Relaxed structures from a DFT study of a free-standing (101) film of 8 cation layers cut from polar orthorhombic (Pca21) ZrO2; polar axis c, 1×2 cell, with 1 × (OH⁻ added on the positive face and H⁺ added on the negative face) per 74 Å² cell

They can include metastable forms, forms that only their symmetry keeps from distorting, and reference structures, such as a clean host or a free molecule. Many lattices were held, and may come from another functional. Learned potentials proposed many of the starting structures, and made any amorphous part.

A film (2 H, 65 O and 32 Zr atoms), relaxed in r2SCAN+rVV10:
99
Lattice="5.0622 0 0 0 14.6506 0 0 0 30.5" pbc="T T F"
H 0.432 0.94 6.976
O 0.595 0.286 7.653
O 4.197 3.257 9.433
Zr 0.998 14.635 9.528
O 4.956 9.599 9.57
O 2.272 13.017 9.564
O 2.158 5.884 9.677
O 2.351 9.393 9.736
O 1.683 2.128 9.762
Zr 0.809 4.142 9.949
O 4.888 12.827 9.872
Zr 1.187 7.703 10.031
Zr 1.103 11.223 10.017
O 4.83 6.078 10.068
O 4.484 0.549 10.718
Zr 3.329 2.208 10.947
Zr 3.701 9.497 11.257
Zr 3.538 13.262 11.321
O 2.089 0.143 11.449
Zr 3.462 5.684 11.446
O 2.233 4.023 11.465
O 2.566 11.311 11.473
O 2.574 7.557 11.607
O 0.222 8.26 11.708
O 4.815 3.864 11.811
O 0.046 11.078 11.831
O 2.628 2.089 13.095
O 4.687 13.797 13.052
O 4.685 6.276 13.152
Zr 1.285 0.275 13.323
O 2.809 9.445 13.262
Zr 1.27 3.708 13.354
O 2.243 5.617 13.417
Zr 1.184 7.568 13.424
Zr 1.465 11.053 13.393
O 2.346 12.975 13.354
O 0.179 1.966 13.808
O 0.396 9.394 14.135
Zr 3.756 13.086 14.938
O 2.428 0.268 15.024
O 0.209 4.42 15.028
Zr 3.694 5.699 14.952
O 0.359 11.95 14.99
O 2.478 7.548 15.085
Zr 3.719 1.904 15.171
O 2.626 3.686 15.151
Zr 3.743 9.209 15.229
O 2.762 11.085 15.196
O 4.957 7.327 15.588
O 4.886 0.086 15.663
O 2.717 5.643 16.832
Zr 1.375 11.196 16.819
O 2.743 13.051 16.811
O 4.762 2.61 16.864
Zr 1.34 3.833 16.856
O 4.781 10.021 16.887
O 2.372 1.822 17.007
Zr 1.385 7.278 17.044
O 2.397 9.156 17.015
Zr 1.356 14.63 17.048
O 0.308 5.5 17.667
O 0.33 12.845 17.661
O 2.417 3.76 18.626
O 0.288 8.088 18.642
O 2.421 11.133 18.602
O 0.298 0.748 18.708
Zr 3.716 1.978 18.667
Zr 3.729 9.329 18.687
O 2.714 7.246 18.834
Zr 3.725 12.726 18.846
Zr 3.71 5.356 18.885
O 2.709 14.593 18.851
O 4.789 3.584 19.536
O 4.773 10.975 19.545
Zr 1.33 7.365 20.447
Zr 1.349 0.027 20.488
O 2.634 1.875 20.518
O 2.612 9.231 20.482
O 4.692 6.219 20.581
O 2.312 12.68 20.639
O 4.686 13.559 20.596
O 2.316 5.341 20.667
Zr 1.269 10.864 20.912
Zr 1.263 3.567 20.98
O 0.188 9.003 21.289
O 0.249 1.636 21.415
O 2.257 7.368 22.218
Zr 3.735 5.61 22.337
Zr 3.694 12.769 22.266
O 2.338 14.638 22.327
Zr 3.585 1.624 22.362
O 0.173 4.307 22.425
Zr 3.613 8.861 22.391
O 0.284 11.719 22.415
O 2.743 3.411 22.636
O 2.84 10.809 22.574
O 4.426 7.197 23.308
O 4.515 14.458 23.424
H 0.416 14.435 23.524

A film (2 H, 65 O and 32 Zr atoms), relaxed in r2SCAN+rVV10:
99
Lattice="5.0622 0 0 0 14.6506 0 0 0 32.3" pbc="T T F"
H 0.414 0.961 7.002
O 0.596 0.304 7.671
O 4.224 3.259 9.452
Zr 1.013 14.647 9.542
O 4.969 9.625 9.56
O 2.288 13.033 9.572
O 2.182 5.889 9.677
O 2.366 9.407 9.732
O 1.708 2.136 9.774
O 4.904 12.843 9.884
Zr 0.837 4.152 9.958
Zr 1.208 7.71 10.014
Zr 1.119 11.236 10.02
O 4.852 6.084 10.065
O 4.508 0.561 10.744
Zr 3.348 2.215 10.963
Zr 3.719 9.509 11.25
Zr 3.552 13.269 11.334
O 2.107 0.153 11.466
O 2.261 4.033 11.471
Zr 3.494 5.694 11.455
O 2.58 11.32 11.479
O 2.594 7.567 11.594
O 0.24 8.266 11.679
O 4.843 3.896 11.827
O 0.06 11.084 11.833
O 2.646 2.102 13.111
O 4.699 13.797 13.062
O 4.696 6.328 13.176
Zr 1.29 0.285 13.336
O 2.814 9.441 13.253
Zr 1.295 3.726 13.364
O 2.269 5.631 13.41
Zr 1.235 7.586 13.389
Zr 1.473 11.05 13.401
O 2.351 12.976 13.369
O 0.196 1.986 13.82
O 0.401 9.378 14.122
Zr 3.762 13.083 14.946
O 2.438 0.274 15.031
O 0.235 4.453 15.026
Zr 3.71 5.725 14.972
O 0.357 11.934 14.996
O 2.465 7.555 15.084
Zr 3.731 1.917 15.18
O 2.651 3.714 15.162
Zr 3.755 9.193 15.233
O 2.766 11.071 15.204
O 4.895 0.092 15.651
O 4.932 7.346 15.679
Zr 1.378 11.185 16.827
O 2.74 13.042 16.805
O 4.753 2.65 16.868
Zr 1.352 3.845 16.851
O 2.736 5.686 16.862
O 4.82 9.962 16.891
O 2.361 1.834 17.006
O 2.429 9.143 17.023
Zr 1.36 14.62 17.036
Zr 1.382 7.313 17.096
O 0.331 5.505 17.656
O 0.325 12.839 17.662
O 2.422 3.785 18.63
O 2.444 11.11 18.583
O 0.263 0.75 18.664
Zr 3.684 1.979 18.677
Zr 3.761 9.31 18.696
O 0.382 8.103 18.763
O 2.699 14.591 18.829
Zr 3.763 5.39 18.861
O 2.786 7.287 18.907
Zr 3.709 12.706 18.857
O 4.777 3.603 19.547
O 4.798 10.929 19.499
Zr 1.288 0.026 20.432
O 2.592 1.877 20.495
O 2.368 5.335 20.633
O 4.842 6.154 20.568
Zr 1.493 7.409 20.602
O 2.685 9.325 20.559
O 2.239 12.684 20.593
O 4.653 13.511 20.61
Zr 1.258 3.528 20.922
Zr 1.249 10.859 20.915
O 0.186 1.675 21.34
O 0.36 8.869 21.509
Zr 3.716 5.396 22.166
O 2.204 14.648 22.219
O 2.869 7.316 22.312
O 4.892 11.297 22.293
Zr 3.588 12.909 22.311
Zr 3.593 1.48 22.4
O 2.891 3.461 22.545
O 0.362 4.441 22.462
Zr 3.742 9.424 22.543
O 2.462 11.041 22.651
O 4.365 14.457 23.316
O 4.115 9.023 24.41
H 3.776 8.931 25.298

A film (2 H, 65 O and 32 Zr atoms), relaxed in r2SCAN+rVV10:
99
Lattice="5.0622 0 0 0 14.6506 0 0 0 29.1" pbc="T T F"
H 4.257 1.509 7.006
O 1.823 13.186 7.185
O 4.33 0.764 7.619
O 4.425 3.359 8.023
O 1.939 2.171 8.114
O 2.17 9.456 8.102
Zr 1.205 0.2 8.217
O 2.395 5.792 8.217
O 4.551 10.707 8.177
Zr 1.25 11.538 8.16
Zr 1.09 4.113 8.532
Zr 1.409 7.585 8.495
O 5.036 6.12 8.606
O 0.32 13.208 9.155
Zr 3.662 2.124 9.469
Zr 3.658 9.69 9.742
O 2.65 0.072 9.809
O 0.27 8.514 9.939
O 2.332 11.472 9.886
O 0.296 1.137 10.026
O 2.514 3.891 10.024
Zr 3.673 5.647 10.024
O 2.681 7.594 10.041
Zr 3.784 13.018 10.317
O 0.005 4.032 10.41
O 4.703 11.217 10.865
O 2.809 2.002 11.632
Zr 1.388 0.371 11.662
O 4.722 6.538 11.672
O 2.697 9.513 11.686
O 2.348 5.654 11.836
Zr 1.308 7.701 11.784
Zr 1.446 3.688 11.936
O 2.337 12.99 11.946
O 4.7 13.911 11.891
Zr 1.338 11.104 12
O 0.396 2.018 12.614
O 0.351 9.337 12.664
O 0.345 4.619 13.522
Zr 3.736 5.769 13.502
O 2.374 7.586 13.545
O 2.316 0.243 13.584
O 0.312 11.952 13.637
Zr 3.691 13.098 13.644
Zr 3.733 1.834 13.744
O 2.747 3.718 13.657
Zr 3.706 9.216 13.788
O 2.687 11.07 13.763
O 4.769 7.402 14.354
O 4.697 0.107 14.494
O 2.708 5.678 15.334
O 4.745 2.718 15.414
Zr 1.364 3.861 15.36
O 4.716 10.033 15.447
Zr 1.327 11.183 15.44
O 2.679 13.009 15.442
O 2.364 1.853 15.535
Zr 1.335 0.005 15.635
Zr 1.34 7.284 15.601
O 2.352 9.149 15.567
O 0.322 5.497 16.246
O 0.303 12.851 16.28
O 2.415 3.79 17.144
Zr 3.71 2.015 17.211
O 0.285 8.106 17.228
Zr 3.697 9.304 17.248
O 2.381 11.1 17.215
O 0.317 0.826 17.293
Zr 3.71 5.37 17.439
O 2.698 7.245 17.383
Zr 3.695 12.714 17.449
O 2.708 14.615 17.406
O 4.759 3.605 18.132
O 4.751 10.956 18.116
Zr 1.324 7.358 19.02
Zr 1.343 0.052 19.052
O 2.634 1.899 19.073
O 4.673 6.233 19.147
O 2.614 9.209 19.057
O 2.304 5.343 19.22
O 2.299 12.692 19.211
O 4.672 13.582 19.159
Zr 1.265 10.854 19.474
Zr 1.246 3.579 19.552
O 0.198 9.007 19.887
O 0.256 1.65 20.005
O 2.248 7.356 20.792
Zr 3.688 12.778 20.835
O 2.333 0.005 20.886
Zr 3.578 1.638 20.923
Zr 3.72 5.609 20.904
O 0.177 4.327 21.003
Zr 3.606 8.854 20.964
O 0.281 11.74 20.967
O 2.837 10.811 21.134
O 2.744 3.429 21.202
O 4.413 7.192 21.883
O 4.502 14.467 21.992
H 0.402 14.446 22.094
